Relaxed structures from a DFT study of interstitial C at the Frank partial of interstitial type in Si (Fd-3m)

They can include metastable forms and reference structures, such as a clean host or a free molecule. Learned potentials proposed many of the starting structures, and made any amorphous part.

The defect in the dipole's cell (CSi624), relaxed in r2SCAN:
625
Lattice="20.0514 -20.3168 -0.0005 20.2121 20.3168 -0.0013 0 0 15.3992" pbc="T T T"
Si 25.358 -12.398 0.014
Si 25.37 -10.055 0.047
Si 18.636 -9.774 0.016
Si 14.124 -9.15 0.007
Si 20.881 -9.038 0.032
Si 14.135 -6.763 0.041
Si 25.568 6.789 0.04
Si 18.798 9.018 0.032
Si 25.581 9.182 0.002
Si 21.047 9.768 0.013
Si 14.329 12.403 0.017
Si 27.654 -9.527 0.088
Si 27.644 -7.146 0.098
Si 20.892 -6.697 0.064
Si 29.904 -6.56 0.109
Si 23.161 -6.033 0.077
Si 16.369 -5.896 0.061
Si 29.917 -4.161 0.145
Si 23.172 -3.682 0.103
Si 16.381 -3.517 0.107
Si 25.431 -3.012 0.119
Si 11.797 -2.811 0.116
Si 18.658 -2.741 0.11
Si 25.507 -0.653 0.076
Si 21.051 2.741 0.107
Si 23.333 3.521 0.097
Si 16.457 3.602 0.126
Si 23.337 5.904 0.056
Si 16.498 5.978 0.088
Si 9.778 6.559 0.122
Si 18.777 6.666 0.067
Si 12.042 7.141 0.107
Si 12.036 9.523 0.089
Si 14.319 10.058 0.051
Si 18.716 -0.369 0.172
Si 20.994 0.368 0.156
Si 14.169 2.893 0.156
Si 28.042 3.006 0.171
Si 9.76 4.163 0.169
Si 14.176 0.472 0.268
Si 11.914 -0.295 0.42
Si 28.48 0.598 0.578
Si 8.296 -1.338 1.473
Si 6.008 -1.136 1.602
Si 31.515 1.43 1.586
Si 35.829 -1.947 1.749
Si 33.72 -1.103 1.689
Si 5.951 1.125 1.659
Si 33.77 1.161 1.661
Si 3.841 1.954 1.746
Si 37.81 1.981 1.748
Si 22.079 18.349 1.739
Si 19.743 -19.147 1.761
Si 17.564 -15.994 1.849
Si 6.381 -4.765 1.843
Si 8.5 -3.633 1.841
Si 22.124 16.008 1.838
Si 19.931 19.158 1.76
Si 24.119 -16.064 1.872
Si 19.759 -15.205 1.862
Si 26.443 -13.255 1.938
Si 13.099 -13.181 1.886
Si 19.756 -12.874 1.901
Si 15.279 -12.218 1.899
Si 21.991 -12.148 1.919
Si 15.277 -9.864 1.931
Si 10.81 -9.561 1.9
Si 17.504 -9.015 1.946
Si 10.854 -7.186 1.892
Si 33.319 -4.723 1.904
Si 35.617 -4.247 1.873
Si 31.234 3.716 1.883
Si 6.364 4.737 1.896
Si 33.345 4.815 1.868
Si 28.844 7.241 1.904
Si 22.196 9.027 1.941
Si 28.885 9.613 1.901
Si 24.422 9.89 1.924
Si 17.701 12.154 1.916
Si 24.428 12.248 1.888
Si 19.935 12.882 1.896
Si 26.61 13.227 1.868
Si 13.244 13.265 1.941
Si 19.93 15.214 1.857
Si 28.739 -10.443 2.017
Si 22.01 -9.813 1.954
Si 24.287 -9.186 1.975
Si 30.993 -7.49 2.021
Si 24.306 -6.823 2.002
Si 17.518 -6.654 1.982
Si 26.59 -6.196 2.025
Si 12.976 -6.027 1.97
Si 19.779 -5.885 1.995
Si 26.616 -3.785 2.043
Si 12.965 -3.592 2.031
Si 19.812 -3.519 2.031
Si 22.102 -2.801 2.034
Si 15.227 -2.736 2.039
Si 24.518 0.314 2.044
Si 24.517 2.729 2.006
Si 19.896 3.523 2.028
Si 19.922 5.888 1.993
Si 26.721 6.08 1.981
Si 13.109 6.206 2.035
Si 22.185 6.664 1.976
Si 15.389 6.826 2.009
Si 8.695 7.495 2.031
Si 15.408 9.19 1.976
Si 17.683 9.818 1.954
Si 10.953 10.446 2.016
Si 28.897 -3.114 2.097
Si 22.204 -0.42 2.05
Si 17.576 0.419 2.103
Si 17.604 2.796 2.051
Si 10.793 3.155 2.128
Si 26.753 3.658 2.05
Si 13.073 3.799 2.071
Si 15.308 -0.341 2.164
Si 10.874 0.717 2.421
Si 28.983 -0.676 2.534
Si 8.822 -0.069 3.336
Si 30.974 0.123 3.442
Si 5.028 -1.925 3.549
Si 32.596 -1.572 3.65
Si 7.148 1.595 3.58
Si 34.701 1.956 3.616
Si 20.754 -18.345 3.693
Si 2.872 -1.159 3.655
Si 36.831 -1.144 3.68
Si 2.84 1.153 3.671
Si 36.841 1.17 3.682
Si 18.918 18.353 3.69
Si 20.833 -16.003 3.783
Si 23.05 -15.266 3.8
Si 16.486 -15.22 3.786
Si 23.081 -12.953 3.84
Si 16.442 -12.899 3.82
Si 18.652 -12.095 3.831
Si 11.956 -10.222 3.826
Si 9.704 -6.534 3.806
Si 5.176 -4.214 3.759
Si 9.723 -4.145 3.789
Si 32.244 -3.856 3.825
Si 7.446 3.879 3.818
Si 29.981 4.195 3.815
Si 34.534 4.246 3.785
Si 29.991 6.581 3.819
Si 32.13 7.733 3.811
Si 27.737 10.264 3.826
Si 21.048 12.11 3.824
Si 27.78 12.625 3.801
Si 23.259 12.921 3.808
Si 16.611 12.958 3.839
Si 23.22 15.243 3.769
Si 16.639 15.272 3.801
Si 18.855 16.01 3.779
Si 25.36 -12.395 3.864
Si 25.374 -10.052 3.897
Si 18.653 -9.756 3.867
Si 27.659 -9.52 3.937
Si 14.118 -9.159 3.858
Si 20.901 -9.009 3.882
Si 27.653 -7.137 3.946
Si 14.133 -6.768 3.892
Si 20.924 -6.658 3.915
Si 23.204 -5.971 3.93
Si 16.368 -5.897 3.911
Si 21.061 2.742 3.948
Si 23.346 3.514 3.93
Si 23.339 5.902 3.9
Si 16.498 5.978 3.936
Si 18.778 6.666 3.915
Si 25.562 6.806 3.898
Si 18.798 9.018 3.88
Si 25.577 9.195 3.858
Si 12.037 9.524 3.937
Si 21.046 9.768 3.862
Si 14.32 10.057 3.899
Si 14.331 12.402 3.865
Si 29.915 -6.545 3.958
Si 29.927 -4.141 3.99
Si 23.249 -3.594 3.96
Si 16.382 -3.517 3.957
Si 25.538 -2.885 3.984
Si 11.796 -2.81 3.966
Si 18.661 -2.74 3.958
Si 18.741 -0.368 4.004
Si 21.034 0.367 3.977
Si 14.169 2.893 4.003
Si 27.913 2.857 3.981
Si 16.457 3.602 3.972
Si 9.759 4.163 4.019
Si 9.778 6.559 3.971
Si 12.042 7.142 3.956
Si 25.559 -0.463 4.065
Si 14.175 0.472 4.114
Si 11.914 -0.295 4.269
Si 27.808 0.339 4.281
Si 8.291 -1.338 5.324
Si 31.449 1.387 5.404
Si 6.002 -1.136 5.454
Si 5.946 1.125 5.511
Si 33.724 1.157 5.516
Si 19.757 -19.149 5.623
Si 35.871 -1.949 5.625
Si 33.774 -1.105 5.58
Si 3.834 1.953 5.6
Si 37.828 1.981 5.62
Si 22.078 18.348 5.591
Si 19.93 19.156 5.615
Si 24.119 -16.065 5.723
Si 17.572 -15.993 5.705
Si 19.764 -15.203 5.716
Si 13.09 -13.194 5.732
Si 15.272 -12.224 5.748
Si 10.808 -9.566 5.748
Si 10.853 -7.189 5.74
Si 6.379 -4.762 5.694
Si 33.326 -4.728 5.747
Si 35.623 -4.247 5.725
Si 8.498 -3.632 5.691
Si 31.206 3.68 5.715
Si 6.363 4.736 5.746
Si 33.324 4.799 5.713
Si 28.885 9.604 5.748
Si 24.424 12.253 5.74
Si 19.936 12.881 5.747
Si 26.607 13.23 5.72
Si 19.932 15.213 5.708
Si 22.126 16.007 5.69
Si 26.444 -13.255 5.788
Si 19.76 -12.872 5.752
Si 21.994 -12.145 5.768
Si 15.276 -9.868 5.779
Si 22.013 -9.81 5.804
Si 24.288 -9.183 5.823
Si 17.504 -9.016 5.795
Si 17.519 -6.654 5.831
Si 12.975 -6.028 5.82
Si 19.782 -5.882 5.843
Si 19.921 5.888 5.841
Si 26.72 6.06 5.824
Si 22.183 6.662 5.821
Si 28.839 7.227 5.751
Si 22.194 9.027 5.789
Si 15.41 9.189 5.825
Si 17.685 9.817 5.804
Si 24.417 9.898 5.777
Si 17.702 12.153 5.767
Si 13.249 13.262 5.79
Si 28.74 -10.443 5.865
Si 30.997 -7.49 5.868
Si 24.309 -6.82 5.852
Si 26.589 -6.201 5.874
Si 26.625 -3.792 5.903
Si 12.965 -3.592 5.88
Si 19.815 -3.518 5.878
Si 22.104 -2.789 5.887
Si 15.226 -2.736 5.887
Si 22.142 -0.412 5.929
Si 17.585 0.419 5.938
Si 24.48 2.747 5.878
Si 17.605 2.796 5.896
Si 19.897 3.523 5.871
Si 26.734 3.623 5.889
Si 13.074 3.798 5.919
Si 13.111 6.204 5.882
Si 15.39 6.825 5.858
Si 8.696 7.494 5.88
Si 10.954 10.445 5.863
Si 28.901 -3.141 5.958
Si 15.313 -0.341 6.005
Si 24.412 0.349 5.965
Si 10.794 3.154 5.977
Si 28.824 -0.696 6.265
Si 10.874 0.717 6.267
Si 8.824 -0.069 7.183
Si 30.861 0.085 7.225
Si 5.022 -1.924 7.403
Si 7.151 1.594 7.427
Si 32.534 -1.58 7.473
Si 2.864 -1.161 7.512
Si 2.839 1.152 7.53
Si 36.819 1.171 7.535
Si 34.671 1.948 7.463
Si 20.753 -18.346 7.558
Si 20.835 -16.004 7.636
Si 16.475 -15.224 7.634
Si 5.175 -4.213 7.611
Si 9.723 -4.147 7.637
Si 36.851 -1.142 7.553
Si 34.52 4.239 7.63
Si 27.779 12.621 7.648
Si 23.219 15.244 7.622
Si 18.856 16.009 7.631
Si 18.933 18.352 7.555
Si 23.051 -15.266 7.651
Si 23.081 -12.953 7.69
Si 16.436 -12.903 7.669
Si 25.36 -12.396 7.713
Si 18.648 -12.098 7.68
Si 11.955 -10.226 7.674
Si 25.373 -10.053 7.745
Si 18.65 -9.758 7.716
Si 14.116 -9.162 7.706
Si 20.898 -9.011 7.731
Si 14.131 -6.77 7.74
Si 9.703 -6.536 7.654
Si 32.245 -3.871 7.67
Si 7.447 3.878 7.666
Si 29.97 4.178 7.655
Si 29.989 6.568 7.664
Si 25.559 6.797 7.741
Si 32.125 7.727 7.657
Si 18.798 9.017 7.732
Si 25.576 9.188 7.703
Si 21.047 9.766 7.713
Si 14.322 10.055 7.749
Si 27.736 10.258 7.672
Si 21.047 12.108 7.676
Si 14.334 12.399 7.715
Si 23.257 12.922 7.663
Si 16.613 12.956 7.691
Si 16.64 15.27 7.653
Si 27.657 -9.524 7.786
Si 27.652 -7.142 7.795
Si 20.921 -6.661 7.765
Si 29.915 -6.56 7.807
Si 23.2 -5.974 7.779
Si 16.366 -5.899 7.759
Si 29.932 -4.162 7.845
Si 23.24 -3.598 7.811
Si 16.379 -3.519 7.804
Si 25.526 -2.89 7.833
Si 11.796 -2.811 7.814
Si 18.658 -2.74 7.806
Si 20.984 0.375 7.844
Si 21.039 2.748 7.805
Si 27.9 2.833 7.821
Si 23.317 3.53 7.795
Si 16.459 3.602 7.822
Si 23.329 5.911 7.754
Si 16.499 5.978 7.786
Si 9.779 6.557 7.819
Si 18.779 6.665 7.765
Si 12.044 7.138 7.803
Si 12.039 9.518 7.782
Si 25.518 -0.467 7.929
Si 18.709 -0.368 7.861
Si 14.171 2.893 7.852
Si 9.76 4.161 7.868
Si 14.176 0.472 7.958
Si 11.915 -0.295 8.114
Si 27.775 0.307 8.101
Si 8.297 -1.338 9.171
Si 31.368 1.352 9.224
Si 6.009 -1.136 9.301
Si 33.658 1.15 9.349
Si 33.717 -1.111 9.413
Si 5.956 1.125 9.36
Si 3.847 1.953 9.448
Si 19.733 -19.149 9.48
Si 6.381 -4.764 9.543
Si 8.5 -3.633 9.54
Si 35.828 -1.944 9.468
Si 37.795 1.977 9.479
Si 22.123 16.008 9.543
Si 22.073 18.35 9.453
Si 19.922 19.156 9.484
Si 24.121 -16.065 9.572
Si 17.563 -15.997 9.554
Si 19.758 -15.206 9.564
Si 26.444 -13.258 9.636
Si 13.082 -13.202 9.579
Si 19.755 -12.876 9.601
Si 15.266 -12.23 9.595
Si 21.989 -12.149 9.617
Si 15.272 -9.873 9.628
Si 10.806 -9.569 9.596
Si 17.5 -9.02 9.644
Si 10.851 -7.191 9.588
Si 33.325 -4.734 9.597
Si 35.619 -4.247 9.574
Si 31.193 3.656 9.555
Si 6.365 4.735 9.595
Si 33.311 4.789 9.559
Si 28.838 7.221 9.595
Si 22.195 9.027 9.643
Si 28.883 9.599 9.595
Si 24.421 9.889 9.628
Si 17.7 12.154 9.62
Si 24.427 12.247 9.59
Si 19.935 12.881 9.599
Si 26.609 13.228 9.569
Si 13.248 13.256 9.639
Si 19.93 15.214 9.561
Si 28.74 -10.45 9.712
Si 22.008 -9.815 9.653
Si 24.283 -9.19 9.671
Si 31 -7.511 9.71
Si 24.302 -6.828 9.7
Si 17.514 -6.659 9.68
Si 26.582 -6.212 9.721
Si 12.973 -6.03 9.668
Si 19.776 -5.887 9.692
Si 26.612 -3.805 9.749
Si 12.962 -3.594 9.728
Si 19.805 -3.523 9.727
Si 22.091 -2.795 9.737
Si 15.222 -2.737 9.736
Si 24.464 2.745 9.728
Si 19.892 3.526 9.733
Si 26.719 3.621 9.725
Si 19.92 5.89 9.695
Si 26.716 6.057 9.667
Si 13.11 6.205 9.733
Si 22.183 6.663 9.681
Si 15.39 6.825 9.709
Si 8.696 7.49 9.729
Si 15.409 9.19 9.677
Si 17.684 9.817 9.655
Si 10.956 10.431 9.709
Si 28.889 -3.166 9.798
Si 22.103 -0.417 9.777
Si 24.362 0.346 9.809
Si 17.561 0.42 9.793
Si 17.6 2.797 9.751
Si 10.795 3.154 9.827
Si 13.075 3.798 9.769
Si 15.298 -0.341 9.857
Si 28.804 -0.728 10.079
Si 10.879 0.717 10.117
Si 8.828 -0.07 11.033
Si 30.812 0.072 11.082
Si 5.035 -1.926 11.25
Si 32.497 -1.584 11.325
Si 7.156 1.595 11.279
Si 34.593 1.931 11.32
Si 20.764 -18.345 11.395
Si 2.881 -1.159 11.359
Si 36.792 -1.145 11.411
Si 2.849 1.153 11.373
Si 36.761 1.169 11.388
Si 18.89 18.356 11.411
Si 20.834 -16.004 11.483
Si 23.05 -15.268 11.499
Si 16.467 -15.231 11.481
Si 23.078 -12.956 11.538
Si 16.43 -12.909 11.516
Si 18.643 -12.104 11.529
Si 11.953 -10.226 11.522
Si 9.704 -6.536 11.503
Si 5.177 -4.215 11.46
Si 9.724 -4.147 11.487
Si 32.234 -3.88 11.515
Si 7.448 3.879 11.517
Si 29.968 4.177 11.495
Si 34.509 4.23 11.476
Si 29.989 6.568 11.51
Si 32.123 7.728 11.504
Si 27.737 10.256 11.52
Si 21.048 12.109 11.526
Si 27.781 12.62 11.497
Si 23.259 12.92 11.51
Si 16.608 12.961 11.543
Si 23.221 15.242 11.47
Si 16.634 15.276 11.505
Si 18.85 16.011 11.482
Si 25.357 -12.403 11.561
Si 25.369 -10.062 11.593
Si 18.645 -9.764 11.565
Si 27.654 -9.538 11.632
Si 14.114 -9.163 11.554
Si 20.893 -9.018 11.58
Si 27.647 -7.162 11.638
Si 14.128 -6.772 11.589
Si 20.913 -6.668 11.613
Si 29.915 -6.594 11.643
Si 23.191 -5.983 11.626
Si 16.362 -5.902 11.608
Si 23.336 5.903 11.61
Si 16.497 5.978 11.638
Si 18.777 6.666 11.618
Si 25.57 6.784 11.599
Si 18.798 9.017 11.583
Si 25.581 9.179 11.556
Si 12.037 9.521 11.637
Si 21.046 9.767 11.564
Si 14.32 10.057 11.601
Si 14.329 12.402 11.569
Si 29.926 -4.211 11.668
Si 23.228 -3.608 11.659
Si 16.372 -3.522 11.653
Si 25.514 -2.901 11.678
Si 11.797 -2.811 11.665
Si 18.647 -2.744 11.654
Si 18.689 -0.371 11.708
Si 20.954 0.369 11.691
Si 21.046 2.742 11.662
Si 27.887 2.84 11.653
Si 14.168 2.893 11.704
Si 23.334 3.519 11.663
Si 16.456 3.602 11.675
Si 9.761 4.162 11.718
Si 9.779 6.558 11.67
Si 12.043 7.14 11.656
Si 25.461 -0.472 11.756
Si 14.176 0.472 11.815
Si 27.707 0.33 11.852
Si 11.915 -0.295 11.968
Si 8.3 -1.338 13.022
Si 31.262 1.336 13.111
Si 6.012 -1.136 13.152
Si 5.956 1.125 13.21
Si 33.573 1.153 13.222
Si 19.746 -19.149 13.311
Si 35.762 -1.93 13.339
Si 33.629 -1.105 13.297
Si 3.846 1.954 13.297
Si 37.813 1.978 13.297
Si 22.081 18.347 13.289
Si 19.934 19.157 13.313
Si 24.12 -16.064 13.422
Si 17.563 -15.997 13.399
Si 19.757 -15.207 13.411
Si 13.08 -13.2 13.426
Si 19.753 -12.877 13.449
Si 15.264 -12.232 13.444
Si 10.808 -9.566 13.446
Si 10.852 -7.189 13.438
Si 6.382 -4.765 13.393
Si 33.314 -4.725 13.45
Si 35.608 -4.239 13.426
Si 8.501 -3.633 13.39
Si 31.18 3.665 13.407
Si 6.365 4.736 13.445
Si 33.306 4.788 13.402
Si 28.845 7.224 13.446
Si 28.884 9.601 13.443
Si 24.428 12.247 13.438
Si 19.935 12.882 13.447
Si 26.61 13.227 13.418
Si 19.93 15.213 13.408
Si 22.125 16.006 13.389
Si 26.443 -13.256 13.487
Si 21.987 -12.154 13.466
Si 15.269 -9.874 13.476
Si 22.003 -9.821 13.502
Si 24.28 -9.2 13.519
Si 17.497 -9.024 13.493
Si 24.292 -6.841 13.546
Si 17.509 -6.663 13.528
Si 12.975 -6.029 13.518
Si 19.768 -5.896 13.541
Si 19.92 5.889 13.545
Si 26.733 6.035 13.527
Si 22.183 6.664 13.529
Si 22.196 9.027 13.492
Si 15.408 9.19 13.528
Si 17.683 9.817 13.505
Si 24.422 9.89 13.475
Si 17.701 12.153 13.468
Si 13.24 13.263 13.493
Si 28.738 -10.446 13.566
Si 30.992 -7.499 13.571
Si 26.577 -6.236 13.562
Si 26.594 -3.839 13.594
Si 12.964 -3.593 13.58
Si 19.793 -3.532 13.573
Si 28.903 -3.225 13.605
Si 22.073 -2.812 13.583
Si 15.225 -2.737 13.589
Si 22.072 -0.432 13.612
Si 24.493 2.714 13.594
Si 17.601 2.796 13.602
Si 19.891 3.524 13.582
Si 26.767 3.587 13.607
Si 13.074 3.799 13.621
Si 13.11 6.206 13.585
Si 15.389 6.826 13.56
Si 8.695 7.492 13.58
Si 10.952 10.44 13.566
Si 15.305 -0.341 13.714
Si 24.317 0.311 13.657
Si 17.572 0.419 13.654
Si 10.794 3.155 13.678
Si 28.404 -0.839 13.849
Si 10.877 0.718 13.969
Si 8.827 -0.069 14.885
Si 5.031 -1.926 15.098
Si 30.701 0.178 15.059
Si 7.155 1.595 15.129
Si 34.653 1.95 15.117
Si 20.757 -18.344 15.24
Si 32.398 -1.556 15.224
Si 2.875 -1.159 15.204
Si 36.831 -1.141 15.23
C 27.265 -0.432 15.153
Si 2.843 1.153 15.22
Si 36.806 1.173 15.207
Si 18.918 18.353 15.239
Si 20.833 -16.003 15.332
Si 23.05 -15.266 15.349
Si 16.469 -15.229 15.328
Si 5.177 -4.215 15.308
Si 9.725 -4.147 15.338
Si 34.512 4.239 15.319
Si 27.782 12.619 15.347
Si 23.222 15.242 15.319
Si 16.634 15.274 15.349
Si 18.851 16.01 15.328
Si 23.079 -12.953 15.389
Si 16.429 -12.909 15.365
Si 18.64 -12.11 15.379
Si 11.966 -10.202 15.374
Si 9.705 -6.537 15.354
Si 32.229 -3.867 15.377
Si 7.447 3.88 15.367
Si 30.047 4.294 15.372
Si 30.025 6.645 15.371
Si 32.153 7.763 15.36
Si 27.739 10.256 15.37
Si 21.048 12.109 15.375
Si 23.26 12.921 15.359
Si 16.609 12.959 15.388
